Relaxed structures: amorphous SiO2/HfO2 with an oxide layer of 75% Ge and 25% Hg

Each slab has the added oxide between SiO2 below and HfO2 above. Learned potentials melted, quenched and relaxed it. DFT then relaxed only its middle, for up to 12 steps.

A slab (Ge6Hf24Hg2O110Si24), relaxed in r2SCAN:
166
Lattice="10.5 0 0 0 10.5 0 0 0 29" pbc="T T F"
O 7.251 0.693 5.327
O 4.544 0.043 5.41
O 0.292 7.362 5.358
O 9.718 9.804 5.443
O 1.915 9.595 5.482
O 3.735 7.748 5.552
O 5.562 2.706 5.8
O 0.119 4.393 5.775
Si 0.486 8.895 5.927
Si 3.477 9.357 5.933
Si 5.759 1.071 5.964
Si 8.717 0.44 6.059
O 9.642 1.796 6.057
O 4.323 5.068 6.057
Si 0.344 5.976 6.254
Si 3.5 6.407 6.514
Si 5.507 4.121 6.672
O 1.92 6.02 6.732
Si 10.071 3.192 6.769
O 6.832 5.11 6.804
O 9.479 6.137 7.184
O 8.721 3.647 7.534
O 8.28 10.356 7.53
O 5.866 0.78 7.56
O 0.529 8.757 7.561
O 3.595 9.379 7.561
Si 8.234 5.179 7.671
O 4.152 6.838 7.941
O 6.113 8.684 7.946
O 0.654 3.058 7.986
O 5.189 3.599 8.18
Si 6.819 10.139 8.213
Si 4.563 8.34 8.365
O 0.574 0.648 8.557
O 2.964 2.103 8.674
Si 1.369 2.022 8.938
Si 0.458 9.596 8.933
O 8.001 6.081 9.023
Si 4.199 2.969 9.293
O 9.549 8.706 9.441
O 7.16 10.396 9.779
Si 8.915 7.225 9.901
O 4.334 8.522 9.932
O 3.609 4.17 10.235
O 1.406 9.32 10.23
O 5.044 1.985 10.256
O 1.056 2.36 10.485
O 10.143 6.385 10.531
Si 8.013 0.459 11.045
O 9.633 0.652 10.952
O 7.745 7.615 10.977
O 7.499 1.995 11.282
Si 4.288 7.976 11.447
Si 5.946 2.389 11.542
O 4.351 6.361 11.49
Si 0.336 1.506 11.643
Si 4.249 4.761 11.61
O 5.689 3.984 11.81
Si 1.59 9.382 11.845
O 5.566 8.529 12.224
O 2.962 8.599 12.154
O 1.497 0.487 12.278
Si 7.168 8.392 12.257
O 7.766 9.909 12.259
Hg 9.911 5.652 12.403
O 5.507 1.425 12.749
O 10.367 2.432 12.873
O 3.339 4.415 12.894
O 0.456 8.786 12.896
O 7.566 7.493 13.556
Si 2.885 4.606 14.434
Si 0.04 9.319 14.386
O 9.553 0.097 14.478
Ge 5.749 1.249 14.461
Hf 0.765 1.793 14.547
O 2.22 6.092 14.672
O 1.911 3.372 14.783
O 5.867 10.082 14.806
O 6.928 4.935 14.868
Hg 10.076 5.224 14.917
Ge 6.759 6.644 14.873
O 4.562 2.305 15.117
O 5.142 7.329 15.115
O 1.382 10.171 15.079
O 10.076 8.014 15.215
O 7.149 2.007 15.364
O 4.116 4.822 15.508
O 10.081 2.309 15.934
Hf 5.753 3.691 16.051
Hf 3.376 6.861 16.118
O 3.574 8.992 16.207
Hf 8.66 0.882 16.271
O 7.379 7.416 16.339
Hf 5.757 9.023 16.474
Ge 2.074 9.748 16.736
O 10.354 5.918 16.922
Ge 10.148 7.946 17.01
O 1.449 8.124 17.143
O 7.457 9.928 17.14
O 9.958 9.791 17.252
O 2.101 0.716 17.608
O 6.058 5.095 17.578
O 2.723 5.835 17.645
O 5.398 2.675 17.762
O 5.168 7.538 17.919
O 5.103 10.182 18.065
O 8.596 1.407 18.227
Ge 0.255 4.825 18.293
O 1.333 3.462 18.374
Hf 7.122 6.743 18.365
O 9.072 7.715 18.414
O 9.196 4.236 18.8
Hf 8.469 9.761 18.966
Hf 5.362 1.35 19.266
Hf 2.11 1.846 19.278
Hf 5.293 4.307 19.348
Ge 2.467 6.447 19.256
O 2.995 8.063 19.521
O 6.902 8.407 19.468
O 0.773 5.957 19.575
Hf 4.807 8.84 19.572
O 3.824 2.751 19.662
O 0.059 1.641 19.816
Hf 8.602 2.629 19.829
O 10.267 0.148 19.948
O 6.67 2.895 19.899
O 3.705 0.237 20
O 7.059 0.384 20.001
O 3.711 5.479 20.019
O 6.795 5.599 19.968
O 1.78 4.128 21.625
O 5.28 4.126 21.623
O 8.777 4.128 21.626
O 1.781 9.378 21.622
O 5.278 9.375 21.624
O 8.777 9.378 21.621
O 1.78 1.404 21.818
O 5.279 1.401 21.818
O 8.778 1.404 21.817
O 1.778 6.653 21.816
O 5.279 6.65 21.818
O 8.778 6.652 21.817
Hf 0.029 0.29 22.105
Hf 3.528 0.287 22.109
Hf 7.028 0.287 22.108
Hf 0.028 5.538 22.109
Hf 3.528 5.537 22.106
Hf 7.028 5.537 22.109
Hf 1.78 2.873 23.209
Hf 5.28 2.872 23.207
Hf 8.779 2.873 23.208
Hf 1.78 8.123 23.205
Hf 5.279 8.121 23.207
Hf 8.779 8.123 23.205
O 0.029 1.725 23.633
O 3.529 1.723 23.635
O 7.03 1.723 23.634
O 0.029 4.166 23.581
O 3.53 4.164 23.58
O 7.027 4.164 23.581
O 0.029 6.976 23.633
O 3.528 6.972 23.631
O 7.029 6.973 23.634
O 0.028 9.416 23.574
O 3.528 9.414 23.581
O 7.029 9.414 23.58

A slab (Ge6Hf24Hg2O110Si24), relaxed in r2SCAN:
166
Lattice="10.5 0 0 0 10.5 0 0 0 29" pbc="T T F"
O 6.674 5.241 5.191
O 9.338 4.465 5.332
O 5.724 2.921 5.436
O 8.583 6.984 5.421
O 5.652 0.36 5.565
O 3.814 4.537 5.646
O 0.932 2.723 5.708
O 0.122 8.522 5.663
O 7.84 9.416 5.659
Si 8.158 5.497 5.821
O 5.369 8.294 5.811
O 1.144 0.239 5.906
Si 5.435 4.437 5.89
O 3.397 1.702 5.999
O 3.029 6.829 6.028
Si 9.041 8.372 6.077
Si 5.002 1.686 6.182
Si 6.322 9.556 6.225
Si 0.051 3.935 6.286
Si 1.845 1.586 6.408
O 1.177 5.092 6.508
Si 1.333 9.261 6.51
Si 2.759 5.348 6.609
Si 4.019 7.942 6.643
O 2.973 9.179 6.553
O 8.157 5.403 7.449
O 5.596 4.886 7.452
O 5.412 1.902 7.727
O 9.838 3.473 7.681
O 8.956 8.503 7.699
O 6.14 9.698 7.843
O 1.737 1.59 8.028
O 4.577 7.365 8.08
O 0.969 8.95 8.066
O 3.217 5.222 8.192
Si 8.679 4.283 8.499
Si 4.744 5.787 8.505
Si 9.995 9.21 8.712
O 9.903 0.354 8.761
O 7.448 3.324 8.957
Si 6.156 2.386 9.056
Si 0.783 1.118 9.285
Si 6.219 10.045 9.417
O 6.728 1.045 9.699
O 4.951 2.985 9.93
O 9.157 4.87 9.947
O 0.584 2.547 9.992
O 4.731 9.807 10.023
O 4.987 5.537 10.086
O 9.792 8.497 10.086
O 7.231 9.27 10.416
O 1.368 0.128 10.483
O 2.682 4.305 10.55
Si 4.292 4.188 10.759
Si 1.474 3.357 11.069
Si 9.62 5.047 11.509
O 10.342 6.475 11.587
Si 9.821 7.968 11.583
Si 4.537 9.89 11.634
O 0.345 4.089 11.92
O 4.823 0.922 12.045
O 2.266 2.343 12.018
O 3.084 9.282 11.974
Si 1.585 9.922 11.952
Si 7.252 9.221 12.069
O 4.647 3.902 12.317
O 8.363 8.057 12.261
O 0.503 8.782 12.293
O 5.633 8.87 12.364
O 8.538 4.961 12.704
O 7.617 10.432 13.046
Ge 4.938 2.326 13.093
O 1.427 0.233 13.333
Ge 1.894 1.859 13.648
Hg 4.329 7.276 13.903
O 6.399 2.487 13.966
O 3.575 1.958 14.203
Si 8.602 5.333 14.326
O 0.667 2.575 14.535
O 9.046 6.881 14.609
O 7.036 5.162 14.826
Hf 7.233 0.682 14.924
Hg 0.42 7.42 14.983
O 5.403 0.215 15.238
O 9.562 4.41 15.213
O 2.375 7.984 15.222
Ge 6.547 3.849 15.88
O 4.832 3.484 15.991
O 3.815 5.931 16.132
O 7.605 2.444 16.176
O 8.185 10.091 16.219
Hf 4.087 1.317 16.292
Hf 0.411 3.419 16.349
O 2.49 2.765 16.433
Ge 3.28 4.317 16.835
Ge 3.041 7.385 16.782
O 2.809 0.082 17.106
O 1.544 4.931 17.162
O 6.952 4.564 17.544
O 10.239 1.938 17.565
O 4.286 8.293 17.664
O 5.205 1.333 17.827
O 7.008 7.793 17.821
O 9.575 7.839 17.89
O 1.862 8.087 17.892
O 9.626 4.536 17.957
Hf 8.185 9.48 18.128
Hf 8.315 2.84 18.225
Hf 8.261 6.229 18.28
O 3.9 4.401 18.404
O 7.844 0.965 18.542
Ge 2.959 9.555 18.496
Hf 5.591 7.883 19.382
O 1.487 9.958 19.443
Hf 0.448 1.307 19.456
O 1.589 2.86 19.497
Hf 5.481 4.512 19.523
Hf 0.61 4.641 19.501
Hf 0.381 8.008 19.456
Hf 6.012 1.113 19.563
O 6.668 9.607 19.576
O 6.916 3.006 19.652
O 6.838 6.146 19.668
O 1.491 6.329 19.739
O 4.148 9.67 19.812
O 9.512 9.707 19.792
O 9.479 6.289 19.918
O 4.492 2.684 20.038
O 9.53 2.759 19.95
O 4.364 6.33 19.959
O 0.157 1.028 21.574
O 5.406 1.02 21.569
O 0.151 4.537 21.57
O 5.4 4.523 21.564
O 0.159 8.042 21.581
O 5.407 8.018 21.572
O 2.876 1.026 21.766
O 8.126 1.027 21.77
O 2.871 4.526 21.757
O 8.123 4.532 21.764
O 2.877 8.029 21.769
O 8.129 8.031 21.776
Hf 3.987 2.777 22.046
Hf 3.991 6.275 22.047
Hf 9.236 2.781 22.05
Hf 9.241 6.281 22.06
Hf 3.992 9.777 22.052
Hf 9.245 9.781 22.064
Hf 1.403 1.03 23.159
Hf 6.652 1.024 23.157
Hf 1.403 4.529 23.154
Hf 6.649 4.525 23.152
Hf 1.409 8.031 23.164
Hf 6.654 8.024 23.16
O 0.102 2.788 23.524
O 5.351 2.776 23.523
O 0.11 6.285 23.534
O 5.356 6.269 23.526
O 0.108 9.789 23.545
O 5.357 9.773 23.53
O 2.546 2.78 23.576
O 7.794 2.777 23.576
O 2.553 6.275 23.575
O 7.798 6.274 23.585
O 2.552 9.781 23.581
O 7.798 9.777 23.587

A slab (Ge6Hf24Hg2O110Si24), relaxed in r2SCAN:
166
Lattice="10.5 0 0 0 10.5 0 0 0 29" pbc="T T F"
O 9.456 5.36 5.2
O 6.75 5.894 5.222
O 4.896 7.964 5.196
O 4.37 0.25 5.497
O 0.571 7.324 5.496
O 1.628 4.806 5.582
O 2.514 9.02 5.598
O 4.18 5.397 5.654
Si 5.356 6.507 5.815
O 3.513 2.834 5.941
Si 0.357 5.767 5.935
Si 4.083 9.208 5.92
O 6.089 2.103 5.963
Si 8.049 5.33 6.027
O 0.042 10.028 5.95
Si 1.043 8.726 6.157
Si 4.574 1.642 6.314
Si 3.06 4.377 6.255
O 7.927 3.803 6.535
O 8.487 1.21 6.732
Si 7.349 2.369 6.944
Si 9.803 0.37 7.154
O 8.207 6.273 7.347
O 5.62 6.753 7.398
O 4.476 9.098 7.501
O 0.142 5.611 7.556
O 1.114 8.47 7.749
O 4.504 1.344 7.919
O 0.369 1.413 7.859
O 2.906 4.525 7.878
Si 4.758 7.742 8.335
O 9.441 9.755 8.283
O 6.78 2.412 8.48
Si 9.351 6.058 8.461
O 3.315 7.041 8.501
Si 0.017 8.71 8.907
Si 5.629 1.456 9.101
Si 2.857 5.603 9.084
Si 0.786 2.061 9.342
O 9.705 7.387 9.274
O 0.081 3.482 9.5
O 8.721 5.089 9.577
O 2.364 2.369 9.726
O 6.252 0.113 9.788
O 5.335 7.903 9.824
O 1.573 5.94 10.004
O 3.822 4.726 10.104
O 0.645 9.284 10.226
O 4.921 2.27 10.272
Si 3.59 3.112 10.497
O 0.187 1.216 10.588
Si 9.56 4.141 10.573
O 8.613 3.021 11.205
Si 6.622 10.219 11.347
Si 4.839 7.902 11.38
Si 0.493 10.384 11.409
Si 1.144 6.033 11.582
O 3.255 8.037 11.591
O 7.867 9.211 11.616
O 10.354 5.05 11.681
O 5.145 6.419 12.017
O 5.417 9.302 11.986
O 6.934 1.121 12.091
O 3.636 3.358 12.106
O 0.857 7.537 12.132
O 1.959 10.205 12.065
Si 7.729 2.492 12.451
Ge 4.061 5.081 12.488
O 2.375 5.571 12.545
Si 2.06 8.635 12.495
O 10.05 10.014 12.665
O 6.699 3.701 12.771
Ge 8.647 9.083 13.213
O 0.811 2.448 13.328
O 8.696 2.236 13.712
O 8.659 7.499 13.902
O 4.586 4.776 14.136
O 2.093 8.718 14.111
Si 10.144 2.328 14.418
Hg 2.534 2.885 14.405
Ge 6.118 3.923 14.42
O 8.048 10.069 14.566
O 6.059 2.308 15.016
Hg 2.171 6.87 14.973
O 3.164 0.555 15.07
O 10.365 0.913 15.307
O 7.127 5.007 15.3
O 10.087 3.547 15.488
O 2.144 4.974 15.56
Hf 8.28 6.51 15.665
Hf 1.673 10.137 15.925
Hf 4.838 1.094 15.987
O 10.254 6.192 15.989
Ge 9.021 10.359 16.005
O 3.65 2.858 16.228
Ge 0.617 4.689 16.361
O 10.19 9.09 16.439
O 5.262 9.695 16.383
O 7.316 7.975 16.544
O 2.578 8.622 16.68
O 8.275 0.614 17.353
Ge 5.944 8.515 17.459
O 1.777 0.844 17.622
O 1.149 3.766 17.779
O 8.594 6.115 17.827
O 4.691 1.474 17.957
O 4.825 7.195 18.01
Hf 2.937 2.664 18.063
O 1.32 6.403 18.063
Hf 10 7.641 18.209
Hf 2.807 7.851 18.513
O 6.266 9.505 18.888
O 1.022 8.823 18.977
O 6.468 4.285 19.104
O 8.838 8.899 19.095
O 3.319 4.25 19.198
Hf 8.296 0.217 19.381
Hf 5.028 5.556 19.547
O 3.385 9.516 19.457
Hf 1.447 0.145 19.552
Hf 4.923 0.343 19.586
Hf 1.121 5.066 19.588
Hf 8.207 5.177 19.558
O 9.916 4.1 19.709
O 10.128 0.989 19.89
O 3.019 1.526 19.967
O 10.135 6.611 20.009
O 6.668 1.291 20.07
O 3.143 6.623 20.079
O 6.666 6.612 20.1
O 1.37 0.185 21.673
O 4.88 0.185 21.674
O 8.37 0.183 21.677
O 1.37 5.435 21.673
O 4.877 5.436 21.675
O 8.37 5.432 21.677
O 1.369 2.708 21.866
O 4.872 2.71 21.867
O 8.369 2.708 21.873
O 1.371 7.96 21.865
O 4.874 7.96 21.869
O 8.372 7.959 21.871
Hf 3.121 1.596 22.157
Hf 6.62 1.593 22.162
Hf 10.119 1.593 22.16
Hf 3.122 6.846 22.157
Hf 6.623 6.843 22.161
Hf 10.12 6.844 22.159
Hf 1.371 4.18 23.255
Hf 4.872 4.179 23.257
Hf 8.37 4.179 23.26
Hf 1.373 9.43 23.255
Hf 4.875 9.43 23.258
Hf 8.373 9.429 23.26
O 3.123 0.222 23.625
O 6.622 0.22 23.636
O 10.121 0.221 23.632
O 3.12 5.472 23.627
O 6.621 5.47 23.634
O 10.119 5.472 23.631
O 3.119 3.032 23.681
O 6.618 3.029 23.687
O 10.122 3.031 23.684
O 3.122 8.282 23.682
O 6.623 8.278 23.686
O 10.124 8.281 23.683

A slab (Ge6Hf24Hg2O110Si24), relaxed in r2SCAN:
166
Lattice="10.5 0 0 0 10.5 0 0 0 29" pbc="T T F"
O 3.771 7.743 5.248
O 9.585 5.311 5.351
O 9.933 0.17 5.526
O 9.465 2.635 5.474
O 1.26 6.575 5.525
O 5.697 9.625 5.529
O 1.648 9.165 5.626
O 7.476 1.032 5.889
Si 2.315 7.725 5.944
O 9.752 8.157 5.904
O 6.062 6.858 6.019
Si 5.131 8.196 6.035
Si 10.224 6.617 6.09
Si 9.016 1.282 6.242
O 4.958 1.707 6.225
Si 0.182 9.459 6.242
Si 9.757 3.975 6.28
Si 6.038 0.501 6.351
O 5.662 4.224 6.593
O 0.708 3.971 6.997
Si 4.71 3.021 7.163
O 3.136 3.356 7.191
Si 5.891 5.716 7.193
O 8.655 4.036 7.468
O 2.402 7.455 7.554
O 4.741 8.423 7.606
O 9.818 6.382 7.661
O 0.458 9.829 7.818
O 6.136 0.165 7.911
O 9.345 1.273 7.863
Si 1.774 3.389 8.062
O 4.539 5.926 8.085
O 7.151 5.95 8.182
Si 8.667 5.42 8.302
Si 3.788 7.325 8.361
O 1.317 1.88 8.493
Si 0.189 0.711 8.652
O 5.104 2.772 8.708
O 2.062 4.339 9.356
O 3.962 10.213 9.374
Si 5.579 10.392 9.392
O 9.248 5.047 9.739
O 3.585 7.677 9.919
O 6.25 9.062 10.04
O 10.258 0.374 10.193
Si 4.984 2.56 10.299
O 5.732 1.119 10.462
Si 3.339 9.209 10.472
O 1.766 9.463 10.496
O 3.405 2.662 10.8
Si 2.191 3.778 10.889
O 8.192 7.593 10.983
O 5.881 3.636 11.116
Si 9.754 4.428 11.126
O 0.594 3.486 11.186
Si 0.506 9.977 11.337
Si 6.901 8.516 11.417
O 8.558 3.485 11.625
O 10.366 8.578 11.898
O 3.955 9.478 11.941
O 10.038 5.816 11.974
Si 9.386 7.306 12.029
O 2.594 4.75 12.113
Si 7.06 3.497 12.239
O 7.459 9.869 12.177
O 6.066 7.58 12.415
O 0.829 0.356 12.667
O 6.834 2.023 12.898
Hg 3.064 8.154 13.14
Si 7.158 0.496 13.277
O 6.998 4.721 13.27
O 8.713 7.311 13.542
Si 2.808 5.289 13.625
O 4.377 5.461 13.89
O 1.988 6.649 13.914
Hf 6.082 6.348 14.017
O 8.616 0.649 14.101
O 5.947 0.055 14.268
O 9.309 3.177 14.406
Hf 0.541 0.478 14.611
O 2.339 4.223 14.821
O 0.022 9.184 14.95
O 5.025 7.932 15.004
Ge 9.146 8.152 15.015
Hg 9.419 5 15.125
Ge 8.465 1.96 15.313
O 7.666 8.853 15.502
Ge 5.947 9.287 15.464
O 2.209 0.691 15.652
O 6.872 6.025 15.884
O 6.926 1.991 16.035
O 9.812 6.798 15.952
O 9.926 1.347 16.219
Ge 2.877 4.558 16.45
O 2.281 6.158 17.008
O 5.522 9.902 17.089
O 4.45 4.548 17.201
Hf 2.79 1.237 17.445
O 2.019 3.258 17.367
O 8.255 10.391 17.677
O 4.658 1.977 17.779
Hf 6.733 6.365 17.782
O 0.791 8.489 17.754
Hf 6.547 1.165 17.878
O 8.199 7.761 17.885
Hf 10.105 6.865 18.04
O 4.731 7.275 18.023
Ge 9.657 0.984 18.054
O 8.417 2.299 18.076
O 8.583 5.295 18.133
O 0.961 0.944 18.289
Ge 3.184 6.512 18.494
O 3.123 10.178 18.756
O 0.619 5.475 18.963
Hf 4.676 3.617 19.11
O 6.296 4.896 19.116
Hf 4.826 9.029 19.178
Hf 1.314 3.729 19.346
Hf 8.123 3.805 19.343
Hf 8.124 9.128 19.341
Hf 1.153 9.492 19.327
O 3.178 5.056 19.479
O 6.353 10.31 19.466
O 9.777 10.458 19.602
O 6.443 2.485 19.663
O 2.847 7.818 19.689
O 2.971 2.501 19.768
O 10.026 2.909 19.793
O 6.481 7.787 19.774
O 9.919 7.891 19.828
O 1.21 3.746 21.418
O 4.715 3.745 21.411
O 8.214 3.747 21.414
O 1.214 8.997 21.428
O 4.716 8.998 21.428
O 8.218 9 21.429
O 1.214 1.219 21.615
O 4.714 1.218 21.614
O 8.214 1.219 21.622
O 1.216 6.471 21.615
O 4.715 6.471 21.611
O 8.215 6.474 21.616
Hf 2.964 2.335 21.898
Hf 6.464 2.334 21.899
Hf 9.963 2.337 21.903
Hf 2.966 7.588 21.909
Hf 6.465 7.589 21.908
Hf 9.966 7.59 21.91
Hf 1.214 5 23.002
Hf 4.714 4.998 22.996
Hf 8.213 4.998 23
Hf 1.214 10.253 23.01
Hf 4.714 10.253 23.011
Hf 8.214 10.251 23.014
O 2.964 0.902 23.432
O 6.461 0.9 23.435
O 9.965 0.902 23.436
O 2.965 3.707 23.367
O 6.463 3.704 23.368
O 9.961 3.706 23.375
O 2.966 6.147 23.429
O 6.462 6.146 23.429
O 9.964 6.147 23.429
O 2.964 8.959 23.382
O 6.466 8.957 23.384
O 9.967 8.959 23.385

A slab (Ge6Hf24Hg2O110Si24), relaxed in r2SCAN:
166
Lattice="10.5 0 0 0 10.5 0 0 0 29" pbc="T T F"
O 0.125 0.099 5.133
O 0.422 7.996 5.191
O 2.744 9.601 5.34
O 8.546 9.056 5.437
O 8.246 1.367 5.558
Si 1.164 9.407 5.599
O 7.656 3.997 5.742
O 8.871 6.288 5.7
Si 9.131 0.048 5.84
Si 9.46 7.758 5.92
O 4.395 0.877 6.29
O 6.388 6.367 6.277
O 4.925 8.612 6.355
Si 7.792 2.586 6.547
Si 7.702 5.45 6.476
Si 3.871 9.848 6.525
O 3.899 6.18 6.997
Si 5.206 7.167 7.038
O 3.931 3.467 7.101
O 6.352 2.299 7.201
O 1.158 9.436 7.21
Si 4.771 2.083 7.333
O 9.299 10.493 7.469
O 9.624 7.905 7.556
O 8.867 2.793 7.758
Si 3.706 4.853 7.933
Si 10.282 9.322 8.017
O 7.91 5.144 8.082
O 3.472 9.816 8.113
O 2.251 5.004 8.632
O 5.641 7.363 8.603
O 4.45 1.598 8.846
O 10.224 4.702 8.821
Si 8.786 3.986 8.869
O 4.725 4.734 9.189
Si 4.085 0.108 9.363
O 7.77 8.929 9.566
O 10.355 9.295 9.622
Si 1.012 5.065 9.654
Si 6.227 8.424 9.726
O 5.395 9.798 9.809
O 8.533 3.456 10.36
O 0.931 6.532 10.357
O 2.992 0.145 10.529
Si 9 9.33 10.536
Si 4.804 4.259 10.728
O 6.083 3.317 10.903
O 1.106 3.996 10.884
O 9.081 0.337 11.17
O 6.153 7.787 11.204
O 3.547 3.485 11.368
Si 7.486 3.85 11.534
O 7.526 5.496 11.545
O 4.966 5.557 11.683
O 2.258 8.327 11.715
Si 1.456 6.934 11.84
O 8.986 8.367 11.827
Si 2.516 9.911 11.873
Si 2.228 4.12 12.047
Si 6.282 6.423 12.023
O 1.113 0.128 12.265
Si 10.076 0.646 12.4
O 2.382 5.711 12.373
O 9.989 2.202 12.713
O 7.587 3.286 13.044
O 0.31 7.032 12.987
O 3.698 10.095 12.953
O 1.879 3.339 13.411
Ge 9.708 8.339 13.454
O 6.333 6.601 13.623
O 9.589 10.241 13.725
Ge 0.27 3.025 14.038
Hg 6.144 3.98 14.273
O 5.858 9.147 14.337
Si 4.338 9.711 14.39
O 9.957 4.486 14.498
O 8.544 7.873 14.66
O 0.641 8.714 14.801
Ge 6.792 7.746 14.874
O 3.389 8.521 15.007
O 4.168 0.588 15.241
O 0.329 1.912 15.355
O 4.7 4.834 15.381
Hg 0.678 5.667 15.511
Hf 10.465 0.037 15.698
Si 1.968 8.464 15.739
O 1.835 7.027 16.509
O 6.619 7.096 16.469
O 1.739 9.832 16.621
Ge 4.846 0.928 16.814
O 9.017 10.169 16.797
O 5.553 2.582 16.888
O 2.911 3.062 16.874
Ge 4.356 4.079 16.894
O 6.053 10.185 16.935
O 5.715 4.76 18.127
O 3.7 0.82 18.177
O 3.267 5.119 18.21
Hf 7.571 10.285 18.215
O 8.59 1.705 18.299
O 8.264 4.898 18.304
O 0.651 4.955 18.276
O 0.932 1.393 18.404
Hf 7.077 6.552 18.367
Hf 1.769 3.254 18.546
O 8.129 8.283 18.456
O 0.624 8.37 18.47
Hf 7.029 3.097 18.73
Hf 1.767 6.688 18.743
O 3.224 8.351 18.729
Hf 1.841 10.063 18.771
O 6.325 1.226 18.98
O 5.457 6.844 19.689
Hf 9.802 1.433 19.886
Hf 4.415 4.901 19.89
Hf 9.635 4.916 19.863
Hf 9.614 8.381 19.899
O 5.48 9.683 19.948
Hf 4.639 1.129 19.989
Ge 4.436 8.298 20.044
O 0.265 3.209 20.083
O 5.502 3.188 20.113
O 0.314 10.136 20.141
O 2.995 3.21 20.152
O 0.274 6.612 20.167
O 8.34 10.192 20.228
O 8.215 6.569 20.3
O 8.233 3.211 20.37
O 2.999 6.489 20.395
O 2.989 10.323 20.414
O 4.137 1.383 21.977
O 9.389 1.385 21.989
O 4.137 4.89 21.982
O 9.389 4.887 21.99
O 4.137 8.383 21.979
O 9.39 8.381 21.989
O 1.61 1.383 22.175
O 6.862 1.384 22.179
O 1.608 4.887 22.169
O 6.863 4.885 22.179
O 1.607 8.381 22.175
O 6.861 8.385 22.181
Hf 2.726 3.136 22.457
Hf 7.979 3.134 22.469
Hf 2.728 6.634 22.462
Hf 7.979 6.636 22.473
Hf 2.725 10.132 22.459
Hf 7.977 10.135 22.471
Hf 0.145 1.383 23.57
Hf 5.387 1.383 23.563
Hf 0.145 4.883 23.57
Hf 5.391 4.885 23.567
Hf 0.142 8.382 23.573
Hf 5.387 8.384 23.567
O 4.095 3.135 23.931
O 9.349 3.134 23.944
O 4.093 6.643 23.94
O 9.347 6.64 23.95
O 4.094 10.136 23.932
O 9.35 10.136 23.942
O 1.292 3.136 23.986
O 6.536 3.134 23.991
O 1.291 6.629 23.993
O 6.535 6.633 23.995
O 1.292 10.131 23.992
O 6.536 10.135 23.995
